Relaxed structures: Cmcm CaAg(010) on 6H SiC(10-10)

5 cells of CaAg(010) on 2 of SiC(10-10), with [10-1] along [1-210]; the film is strained by +1.5% and −2.2% in the plane and +0.3% along its normal. The learned potential PET-MAD placed the film on the substrate, for up to three pairs of terminations. DFT then relaxed up to 6 Å on each side of the interface, with the rest of the substrate held and the rest of the film rigid, and the same atoms of each slab alone.

The interface (30 Ag, 84 C, 30 Ca and 84 Si atoms), relaxed in r2SCAN+rVV10:
228
Lattice="6.1485 0 0 0 15.0858 0 0 0 48" pbc="T T F"
C 1.539 1.813 6.989
C 4.613 1.813 6.989
Si 1.536 0.103 7.06
Si 4.611 0.103 7.06
Si 0 2.552 7.631
Si 3.075 2.552 7.631
C 0.001 14.342 7.642
C 3.075 14.342 7.642
Si 3.072 12.49 7.74
Si 6.147 12.49 7.74
C 3.072 4.348 7.865
C 6.146 4.348 7.865
Si 1.535 5.103 8.478
Si 4.609 5.103 8.478
C 1.536 11.892 8.611
C 4.61 11.892 8.611
C 1.534 6.904 8.732
C 4.608 6.904 8.732
Si 1.535 10.034 8.752
Si 4.609 10.034 8.752
Si 3.071 7.5 9.45
Si 6.146 7.5 9.45
Si 0.001 0.03 9.524
Si 3.075 0.03 9.524
C 0.002 1.878 9.513
C 3.076 1.878 9.513
C 3.072 9.418 9.523
C 6.146 9.418 9.523
Si 1.538 2.534 10.369
Si 4.612 2.534 10.369
C 1.538 4.403 10.393
C 4.612 4.403 10.393
Si 1.536 12.566 10.41
Si 4.611 12.566 10.41
C 1.538 14.433 10.365
C 4.612 14.433 10.365
Si 0 5.029 11.253
Si 3.074 5.029 11.253
C 3.073 6.921 11.297
C 6.148 6.921 11.297
Si 3.073 10.047 11.317
Si 6.147 10.047 11.317
C -0.001 11.932 11.271
C 3.074 11.932 11.271
Si 1.537 0.019 12.168
Si 4.612 0.019 12.168
C 1.537 1.891 12.164
C 4.612 1.891 12.164
Si 1.536 7.52 12.158
Si 4.61 7.52 12.158
C 1.536 9.431 12.166
C 4.61 9.431 12.166
Si 0 2.519 13.05
Si 3.074 2.519 13.05
C 0 4.405 13.05
C 3.074 4.405 13.05
Si 0 12.574 13.05
Si 3.074 12.574 13.05
C 0 14.459 13.05
C 3.074 14.459 13.05
Si 1.537 5.031 13.938
Si 4.611 5.031 13.938
C 1.537 6.916 13.938
C 4.611 6.916 13.938
Si 1.537 10.062 13.938
Si 4.611 10.062 13.938
C 1.537 11.948 13.938
C 4.611 11.948 13.938
Si 0 0.004 14.825
Si 3.074 0.004 14.825
C 0 1.895 14.825
C 3.074 1.895 14.825
Si 0 7.547 14.825
Si 3.074 7.547 14.825
C 0 9.438 14.825
C 3.074 9.438 14.825
Si 1.537 2.519 15.713
Si 4.611 2.519 15.713
C 1.537 4.405 15.713
C 4.611 4.405 15.713
Si 1.537 12.574 15.713
Si 4.611 12.574 15.713
C 1.537 14.459 15.713
C 4.611 14.459 15.713
Si 0 5.031 16.6
Si 3.074 5.031 16.6
C 0 6.916 16.6
C 3.074 6.916 16.6
Si 0 10.062 16.6
Si 3.074 10.062 16.6
C 0 11.948 16.6
C 3.074 11.948 16.6
Si 1.537 0.004 17.488
Si 4.611 0.004 17.488
C 1.537 1.895 17.488
C 4.611 1.895 17.488
Si 1.537 7.547 17.488
Si 4.611 7.547 17.488
C 1.537 9.438 17.488
C 4.611 9.438 17.488
Si 0 2.519 18.375
Si 3.074 2.519 18.375
C 0 4.405 18.375
C 3.074 4.405 18.375
Si 0 12.574 18.375
Si 3.074 12.574 18.375
C 0 14.459 18.375
C 3.074 14.459 18.375
Si 1.537 5.031 19.262
Si 4.611 5.031 19.262
C 1.537 6.916 19.262
C 4.611 6.916 19.262
Si 1.537 10.062 19.262
Si 4.611 10.062 19.262
C 1.537 11.948 19.262
C 4.611 11.948 19.262
C 6.14 1.889 20.144
Si 3.079 7.546 20.146
Si 6.141 7.557 20.14
C 6.146 9.439 20.145
C 3.067 1.893 20.156
C 3.074 9.435 20.151
Si 3.067 15.079 20.16
Si 6.146 15.076 20.163
Si 1.519 2.509 21.029
Si 4.611 2.51 21.032
C 1.529 4.396 21.035
C 4.599 4.396 21.045
C 1.537 14.461 21.041
C 4.599 14.462 21.036
Si 1.529 12.576 21.054
Si 4.611 12.577 21.053
Si 3.057 5.007 21.932
Si 6.141 5.037 21.901
C 3.078 6.892 21.928
C 6.132 6.916 21.911
Si 3.073 10.078 21.93
Si 6.138 10.079 21.927
C 6.141 11.95 21.933
C 3.072 11.956 21.941
Si 1.531 7.572 22.743
C 1.493 1.871 22.808
C 4.623 1.879 22.817
Si 4.605 7.548 22.819
C 1.533 9.441 22.791
C 4.601 9.43 22.815
Si 4.622 15.062 22.845
Si 1.514 15.057 22.86
Si 3.05 2.462 23.582
C 6.144 4.415 23.655
Si 3.068 12.62 23.744
Si 6.148 12.602 23.749
C 3.073 14.481 23.718
C 6.145 14.456 23.679
Si 6.138 2.521 23.764
C 3.035 4.336 23.762
C 1.536 6.93 24.483
Si 4.617 4.928 24.603
Si 1.483 5.06 24.602
C 4.595 6.855 24.645
Si 1.511 10.108 24.575
Si 4.609 10.094 24.602
C 1.515 11.953 24.604
C 4.62 11.972 24.624
Si 0.024 7.581 25.368
Si 3.031 7.589 25.408
C 6.132 9.426 25.436
C 3.056 9.459 25.478
Ag 2.406 0.189 25.798
Ca 5.358 14.853 25.905
Ag 5.844 3.042 26.363
Ca 2.819 3.111 26.452
Ca 3.067 11.963 26.505
Ag 6.134 11.901 26.776
Ag 1.561 5.962 27.195
Ca 4.662 5.94 27.263
Ca 1.449 9.111 27.394
Ag 4.502 9.265 27.546
Ag 1.113 1.327 28.196
Ag 4.603 13.176 28.909
Ag 3.412 4.188 29.245
Ag 6.08 7.438 29.286
Ag 2.815 10.896 29.376
Ca 1.464 13.665 29.404
Ca 4.191 1.181 29.467
Ca 0.433 4.21 29.672
Ca 3.002 7.409 29.922
Ca 5.724 10.517 29.953
Ca 1.09 1.319 32.243
Ca 3.549 4.336 32.243
Ca 6.009 7.353 32.243
Ca 2.32 10.37 32.243
Ca 4.779 13.387 32.243
Ag 4.164 1.319 33.021
Ag 0.475 4.336 33.021
Ag 2.934 7.353 33.021
Ag 5.394 10.37 33.021
Ag 1.705 13.387 33.021
Ag 2.32 2.827 34.675
Ag 4.779 5.844 34.675
Ag 1.09 8.861 34.675
Ag 3.549 11.879 34.675
Ag 6.009 14.896 34.675
Ca 5.394 2.827 35.453
Ca 1.705 5.844 35.453
Ca 4.164 8.861 35.453
Ca 0.475 11.879 35.453
Ca 2.934 14.896 35.453
Ca 2.323 2.823 37.861
Ca 4.782 5.84 37.861
Ca 1.093 8.857 37.861
Ca 3.553 11.874 37.861
Ca 6.012 14.892 37.861
Ag 5.401 2.826 38.627
Ag 1.712 5.843 38.627
Ag 4.171 8.86 38.627
Ag 0.482 11.877 38.627
Ag 2.941 14.895 38.627
Ag 1.096 1.316 40.248
Ag 3.555 4.333 40.248
Ag 6.015 7.35 40.248
Ag 2.326 10.367 40.248
Ag 4.785 13.385 40.248
Ca 4.168 1.317 41.027
Ca 0.479 4.334 41.027
Ca 2.939 7.351 41.027
Ca 5.398 10.368 41.027
Ca 1.709 13.385 41.027

The strained slab of Cmcm CaAg(010) alone (30 Ag and 30 Ca atoms), relaxed in r2SCAN+rVV10:
60
Lattice="6.1485 0 0 0 15.0858 0 0 0 28" pbc="T T F"
Ca 2.062 2.785 6.807
Ca 4.521 5.803 6.807
Ca 0.832 8.82 6.807
Ca 3.291 11.837 6.807
Ca 5.751 14.854 6.807
Ag 5.136 2.785 7.577
Ag 1.447 5.802 7.577
Ag 3.906 8.82 7.577
Ag 0.217 11.837 7.577
Ag 2.677 14.854 7.577
Ag 0.832 1.277 9.189
Ag 3.291 4.294 9.189
Ag 5.751 7.311 9.189
Ag 2.062 10.328 9.189
Ag 4.521 13.345 9.189
Ca 3.905 1.276 9.977
Ca 0.216 4.294 9.977
Ca 2.676 7.311 9.977
Ca 5.135 10.328 9.977
Ca 1.446 13.345 9.977
Ca 0.829 1.278 12.395
Ca 3.289 4.295 12.395
Ca 5.748 7.312 12.395
Ca 2.059 10.329 12.395
Ca 4.519 13.347 12.395
Ag 3.904 1.278 13.173
Ag 0.214 4.295 13.173
Ag 2.674 7.312 13.173
Ag 5.133 10.329 13.173
Ag 1.444 13.347 13.173
Ag 2.059 2.787 14.827
Ag 4.519 5.804 14.827
Ag 0.829 8.821 14.827
Ag 3.289 11.838 14.827
Ag 5.748 14.855 14.827
Ca 5.133 2.787 15.605
Ca 1.444 5.804 15.605
Ca 3.904 8.821 15.605
Ca 0.214 11.838 15.605
Ca 2.674 14.855 15.605
Ca 2.062 2.782 18.013
Ca 4.522 5.8 18.013
Ca 0.833 8.817 18.013
Ca 3.292 11.834 18.013
Ca 5.752 14.851 18.013
Ag 5.14 2.785 18.779
Ag 1.451 5.803 18.779
Ag 3.911 8.82 18.779
Ag 0.221 11.837 18.779
Ag 2.681 14.854 18.779
Ag 0.835 1.275 20.4
Ag 3.295 4.293 20.4
Ag 5.754 7.31 20.4
Ag 2.065 10.327 20.4
Ag 4.524 13.344 20.4
Ca 3.908 1.276 21.179
Ca 0.219 4.293 21.179
Ca 2.678 7.31 21.179
Ca 5.138 10.327 21.179
Ca 1.448 13.345 21.179

The interface (30 Ag, 84 C, 30 Ca and 84 Si atoms), relaxed in r2SCAN+rVV10:
228
Lattice="6.1485 0 0 0 15.0858 0 0 0 48" pbc="T T F"
Si 1.538 5.045 7.15
Si 4.612 5.045 7.15
C 1.537 11.921 7.173
C 4.611 11.921 7.173
C 1.533 6.829 7.29
C 4.607 6.829 7.29
Si 1.532 10.199 7.419
Si 4.606 10.199 7.419
Si 3.07 7.479 7.972
Si 6.144 7.479 7.972
C 3.069 9.378 8.006
C 6.144 9.378 8.006
C 0.001 1.846 8.185
C 3.075 1.846 8.185
Si 3.073 0.132 8.31
Si 6.147 0.132 8.31
Si 1.537 2.516 8.884
Si 4.612 2.516 8.884
Si 1.536 12.536 8.882
Si 4.611 12.536 8.882
C 1.537 14.413 8.912
C 4.611 14.413 8.912
C 1.538 4.379 8.953
C 4.613 4.379 8.953
Si 0.001 5.031 9.818
Si 3.075 5.031 9.818
C 3.073 6.912 9.829
C 6.147 6.912 9.829
Si 3.073 10.065 9.845
Si 6.147 10.065 9.845
C 3.073 11.944 9.823
C 6.148 11.944 9.823
Si 1.537 0.032 10.742
Si 4.611 0.032 10.742
C 1.537 1.903 10.732
C 4.611 1.903 10.732
Si 1.535 7.527 10.7
Si 4.609 7.527 10.7
C 1.536 9.428 10.703
C 4.61 9.428 10.703
Si -0.001 2.523 11.595
Si 3.074 2.523 11.595
C 0.001 4.409 11.602
C 3.075 4.409 11.602
Si 0 12.567 11.593
Si 3.074 12.567 11.593
C 0 14.45 11.592
C 3.074 14.45 11.592
Si 1.537 5.031 12.485
Si 4.611 5.031 12.485
C 1.537 6.916 12.485
C 4.611 6.916 12.485
Si 1.537 10.062 12.485
Si 4.611 10.062 12.485
C 1.537 11.948 12.485
C 4.611 11.948 12.485
Si 0 0.004 13.372
Si 3.074 0.004 13.372
C 0 1.895 13.372
C 3.074 1.895 13.372
Si 0 7.547 13.372
Si 3.074 7.547 13.372
C 0 9.438 13.372
C 3.074 9.438 13.372
Si 1.537 2.519 14.26
Si 4.611 2.519 14.26
C 1.537 4.405 14.26
C 4.611 4.405 14.26
Si 1.537 12.574 14.26
Si 4.611 12.574 14.26
C 1.537 14.459 14.26
C 4.611 14.459 14.26
Si 0 5.031 15.147
Si 3.074 5.031 15.147
C 0 6.916 15.147
C 3.074 6.916 15.147
Si 0 10.062 15.147
Si 3.074 10.062 15.147
C 0 11.948 15.147
C 3.074 11.948 15.147
Si 1.537 0.004 16.035
Si 4.611 0.004 16.035
C 1.537 1.895 16.035
C 4.611 1.895 16.035
Si 1.537 7.547 16.035
Si 4.611 7.547 16.035
C 1.537 9.438 16.035
C 4.611 9.438 16.035
Si 0 2.519 16.922
Si 3.074 2.519 16.922
C 0 4.405 16.922
C 3.074 4.405 16.922
Si 0 12.574 16.922
Si 3.074 12.574 16.922
C 0 14.459 16.922
C 3.074 14.459 16.922
Si 1.537 5.031 17.81
Si 4.611 5.031 17.81
C 1.537 6.916 17.81
C 4.611 6.916 17.81
Si 1.537 10.062 17.81
Si 4.611 10.062 17.81
C 1.537 11.948 17.81
C 4.611 11.948 17.81
Si 0 0.004 18.697
Si 3.074 0.004 18.697
C 0 1.895 18.697
C 3.074 1.895 18.697
Si 0 7.547 18.697
Si 3.074 7.547 18.697
C 0 9.438 18.697
C 3.074 9.438 18.697
Si 1.537 2.519 19.585
Si 4.611 2.519 19.585
C 1.537 4.405 19.585
C 4.611 4.405 19.585
Si 1.537 12.574 19.585
Si 4.611 12.574 19.585
C 1.537 14.459 19.585
C 4.611 14.459 19.585
Si 6.146 5.03 20.43
Si 3.074 5.029 20.502
C 3.082 6.909 20.477
C 6.143 6.916 20.467
Si 3.083 10.074 20.483
Si 6.146 10.061 20.481
C 0 11.937 20.46
C 3.078 11.959 20.494
Si 1.545 7.559 21.318
Si 4.606 7.576 21.349
C 1.532 1.892 21.372
C 4.603 1.89 21.369
C 1.544 9.435 21.362
C 4.612 9.447 21.39
Si 1.545 15.076 21.365
Si 4.604 15.076 21.362
C 6.135 4.39 22.149
Si 3.069 2.537 22.248
Si -0.001 12.538 22.233
C 0.001 14.427 22.217
Si 6.137 2.505 22.252
C 3.067 4.423 22.349
Si 3.087 12.576 22.295
C 3.078 14.471 22.275
Si 1.428 5.021 23.137
Si 4.697 5.032 23.148
C 1.53 6.884 23.093
C 1.542 11.918 23.136
C 4.606 6.907 23.168
Si 1.582 10.031 23.163
Si 4.584 10.043 23.234
C 4.625 11.915 23.162
Si 0.027 7.662 23.706
C 3.064 1.997 24.031
Si 6.138 15.008 23.995
Si 3.086 0.041 24.072
C 6.12 1.788 24.057
Si 3.006 7.524 24.063
C 0.018 9.404 24.05
C 3.073 9.392 24.087
C 0.762 4.362 24.802
C 5.331 4.359 24.796
Si 1.248 12.719 24.84
Si 1.463 2.586 24.875
Si 4.641 2.585 24.922
Si 4.932 12.613 24.904
C 1.54 14.539 24.923
C 4.622 14.478 24.933
Ca 2.96 4.918 26.103
Ca 1.609 10.155 26.061
Ca 4.676 8.318 26.212
Ca 0.001 0.791 26.669
Ag 5.972 5.293 26.821
Ca 3.137 13.896 26.79
Ag 3.121 1.913 27.067
Ag 4.373 11.134 27.138
Ag 1.72 7.427 27.209
Ag 0.302 12.957 27.358
Ag 1.257 3.249 28.682
Ag 3.897 6.21 28.722
Ag 0.109 9.412 28.79
Ag 2.179 11.853 29.03
Ag 4.698 0.069 29.12
Ca 4.361 3.193 29.493
Ca 3.157 9.091 29.612
Ca 0.658 6.214 29.674
Ca 1.676 0.131 29.777
Ca 5.271 12.181 29.874
Ca 4.872 0.154 32.126
Ca 1.183 3.171 32.126
Ca 3.642 6.189 32.126
Ca 6.102 9.206 32.126
Ca 2.412 12.223 32.126
Ag 1.798 0.154 32.904
Ag 4.257 3.171 32.904
Ag 0.568 6.189 32.904
Ag 3.027 9.206 32.904
Ag 5.487 12.223 32.904
Ag 6.101 1.663 34.558
Ag 2.412 4.68 34.558
Ag 4.872 7.697 34.558
Ag 1.183 10.714 34.558
Ag 3.642 13.732 34.558
Ca 3.027 1.663 35.336
Ca 5.487 4.68 35.336
Ca 1.798 7.697 35.336
Ca 4.257 10.714 35.336
Ca 0.568 13.732 35.336
Ca 6.105 1.659 37.744
Ca 2.416 4.676 37.744
Ca 4.875 7.693 37.744
Ca 1.186 10.71 37.744
Ca 3.646 13.727 37.744
Ag 3.034 1.662 38.51
Ag 5.494 4.679 38.51
Ag 1.805 7.696 38.51
Ag 4.264 10.713 38.51
Ag 0.575 13.73 38.51
Ag 4.878 0.152 40.131
Ag 1.189 3.169 40.131
Ag 3.648 6.186 40.131
Ag 6.107 9.203 40.131
Ag 2.418 12.22 40.131
Ca 1.802 0.152 40.91
Ca 4.261 3.169 40.91
Ca 0.572 6.186 40.91
Ca 3.032 9.204 40.91
Ca 5.491 12.221 40.91

The interface (30 Ag, 84 C, 30 Ca and 84 Si atoms), relaxed in r2SCAN+rVV10:
228
Lattice="6.1485 0 0 0 15.0858 0 0 0 48" pbc="T T F"
Si 3.066 12.787 6.816
Si 6.14 12.787 6.816
C 1.531 11.799 7.392
C 4.605 11.799 7.392
Si 1.53 9.98 7.637
Si 4.604 9.98 7.637
C 1.536 5.955 8.138
C 4.61 5.955 8.138
C 3.067 9.108 8.11
C 6.142 9.108 8.11
Si 0.001 0.016 8.345
Si 3.075 0.016 8.345
C 3.073 1.814 8.344
C 6.147 1.814 8.344
Si 3.071 7.008 8.367
Si 6.146 7.008 8.367
Si 1.535 2.582 8.948
Si 4.609 2.582 8.948
C 1.535 4.7 9.06
C 4.61 4.7 9.06
Si 1.537 12.525 9.231
Si 4.611 12.525 9.231
C 1.538 14.396 9.172
C 4.612 14.396 9.172
Si 3.073 5.052 10.146
Si 6.147 5.052 10.146
Si 3.074 9.995 10.107
Si 6.148 9.995 10.107
C 0 11.881 10.071
C 3.074 11.881 10.071
C 0.001 6.914 10.223
C 3.075 6.914 10.223
Si 1.538 0.061 10.944
Si 4.612 0.061 10.944
C 1.538 1.963 10.899
C 4.612 1.963 10.899
Si 1.537 7.526 11.02
Si 4.611 7.526 11.02
C 1.537 9.413 10.96
C 4.611 9.413 10.96
Si 0 2.513 11.826
Si 3.074 2.513 11.826
C 0.001 14.475 11.834
C 3.075 14.475 11.834
C 0 4.388 11.88
C 3.074 4.388 11.88
Si 0 12.585 11.871
Si 3.074 12.585 11.871
Si 1.537 5.031 12.754
Si 4.611 5.031 12.754
C 1.537 6.916 12.754
C 4.611 6.916 12.754
Si 1.537 10.062 12.754
Si 4.611 10.062 12.754
C 1.537 11.948 12.754
C 4.611 11.948 12.754
Si 0 0.004 13.642
Si 3.074 0.004 13.642
C 0 1.895 13.642
C 3.074 1.895 13.642
Si 0 7.547 13.642
Si 3.074 7.547 13.642
C 0 9.438 13.642
C 3.074 9.438 13.642
Si 1.537 2.519 14.529
Si 4.611 2.519 14.529
C 1.537 4.405 14.529
C 4.611 4.405 14.529
Si 1.537 12.574 14.529
Si 4.611 12.574 14.529
C 1.537 14.459 14.529
C 4.611 14.459 14.529
Si 0 5.031 15.417
Si 3.074 5.031 15.417
C 0 6.916 15.417
C 3.074 6.916 15.417
Si 0 10.062 15.417
Si 3.074 10.062 15.417
C 0 11.948 15.417
C 3.074 11.948 15.417
Si 1.537 0.004 16.304
Si 4.611 0.004 16.304
C 1.537 1.895 16.304
C 4.611 1.895 16.304
Si 1.537 7.547 16.304
Si 4.611 7.547 16.304
C 1.537 9.438 16.304
C 4.611 9.438 16.304
Si 0 2.519 17.192
Si 3.074 2.519 17.192
C 0 4.405 17.192
C 3.074 4.405 17.192
Si 0 12.574 17.192
Si 3.074 12.574 17.192
C 0 14.459 17.192
C 3.074 14.459 17.192
Si 1.537 5.031 18.079
Si 4.611 5.031 18.079
C 1.537 6.916 18.079
C 4.611 6.916 18.079
Si 1.537 10.062 18.079
Si 4.611 10.062 18.079
C 1.537 11.948 18.079
C 4.611 11.948 18.079
Si 0 0.004 18.967
Si 3.074 0.004 18.967
C 0 1.895 18.967
C 3.074 1.895 18.967
Si 0 7.547 18.967
Si 3.074 7.547 18.967
C 0 9.438 18.967
C 3.074 9.438 18.967
Si 1.537 2.519 19.854
Si 4.611 2.519 19.854
C 1.537 4.405 19.854
C 4.611 4.405 19.854
Si 1.537 12.574 19.854
Si 4.611 12.574 19.854
C 1.537 14.459 19.854
C 4.611 14.459 19.854
Si 3.074 5.038 20.715
Si 6.147 5.042 20.713
C 3.074 6.915 20.714
C 6.147 6.916 20.707
Si 3.079 10.075 20.775
Si 6.143 10.078 20.774
C 0.001 11.96 20.75
C 3.072 11.958 20.758
C 1.536 1.881 21.625
C 4.601 1.879 21.619
Si 1.532 7.564 21.564
Si 4.615 7.575 21.569
C 1.537 9.429 21.657
C 4.61 9.439 21.674
Si 1.534 15.062 21.657
Si 4.608 15.061 21.657
Si 3.072 2.525 22.494
Si 6.138 2.529 22.461
C 3.074 4.394 22.473
C 6.145 4.4 22.471
Si 3.085 12.536 22.593
Si 6.139 12.526 22.588
C 3.07 14.458 22.567
C 6.146 14.45 22.564
Si 1.537 5.011 23.329
Si 4.608 5.024 23.327
C 1.53 6.868 23.293
C 4.614 6.88 23.291
C 1.537 11.856 23.44
Si 1.529 9.988 23.503
C 4.621 11.879 23.456
Si 4.618 10.019 23.554
Si 3.06 7.471 24.145
C 6.12 1.999 24.232
Si 0.01 7.445 24.174
Si 6.131 0.083 24.339
C 3.062 2 24.304
Si 3.071 0.082 24.358
C 3.069 9.322 24.448
C 6.145 9.282 24.414
Si 1.469 2.602 25.111
Si 4.637 2.607 25.181
C 1.546 4.548 25.171
C 4.597 4.558 25.17
Ag 0.363 12.569 25.327
C 1.54 14.668 25.318
C 4.599 14.698 25.31
Ca 3.314 12.578 25.579
Si 3.082 5.572 25.72
Si 6.145 5.434 25.926
Ca 4.582 8.517 26.464
Ca 1.452 9.754 26.451
Ca 6.116 0.004 27.144
Ag 3.055 0.155 27.369
Ca 2.828 3.344 27.466
Ag 5.308 11.514 27.514
Ag 5.862 3.05 27.6
Ag 1.872 6.589 27.668
Ag 4.376 5.572 28.674
Ag 3.01 11.018 29.053
Ag 6.137 7.74 29.231
Ag 4.694 13.497 29.328
Ag 1.414 1.629 29.395
Ca 0.809 4.774 30.043
Ca 3.098 8.047 30.032
Ca 1.791 13.732 29.985
Ca 4.476 1.55 30.051
Ca 5.945 10.614 30.11
Ca 1.391 1.744 32.434
Ca 3.851 4.761 32.434
Ca 0.162 7.778 32.434
Ca 2.621 10.795 32.434
Ca 5.08 13.812 32.434
Ag 4.466 1.744 33.212
Ag 0.776 4.761 33.212
Ag 3.236 7.778 33.212
Ag 5.695 10.795 33.212
Ag 2.006 13.812 33.212
Ag 0.162 0.235 34.866
Ag 2.621 3.252 34.866
Ag 5.08 6.27 34.866
Ag 1.391 9.287 34.866
Ag 3.851 12.304 34.866
Ca 3.236 0.235 35.644
Ca 5.695 3.252 35.644
Ca 2.006 6.27 35.644
Ca 4.466 9.287 35.644
Ca 0.776 12.304 35.644
Ca 0.165 0.231 38.052
Ca 2.624 3.248 38.052
Ca 5.084 6.266 38.052
Ca 1.395 9.283 38.052
Ca 3.854 12.3 38.052
Ag 3.243 0.234 38.818
Ag 5.702 3.251 38.818
Ag 2.013 6.269 38.818
Ag 4.473 9.286 38.818
Ag 0.783 12.303 38.818
Ag 1.397 1.741 40.439
Ag 3.857 4.758 40.439
Ag 0.168 7.776 40.439
Ag 2.627 10.793 40.439
Ag 5.086 13.81 40.439
Ca 4.47 1.742 41.218
Ca 0.781 4.759 41.218
Ca 3.24 7.776 41.218
Ca 5.7 10.793 41.218
Ca 2.01 13.81 41.218
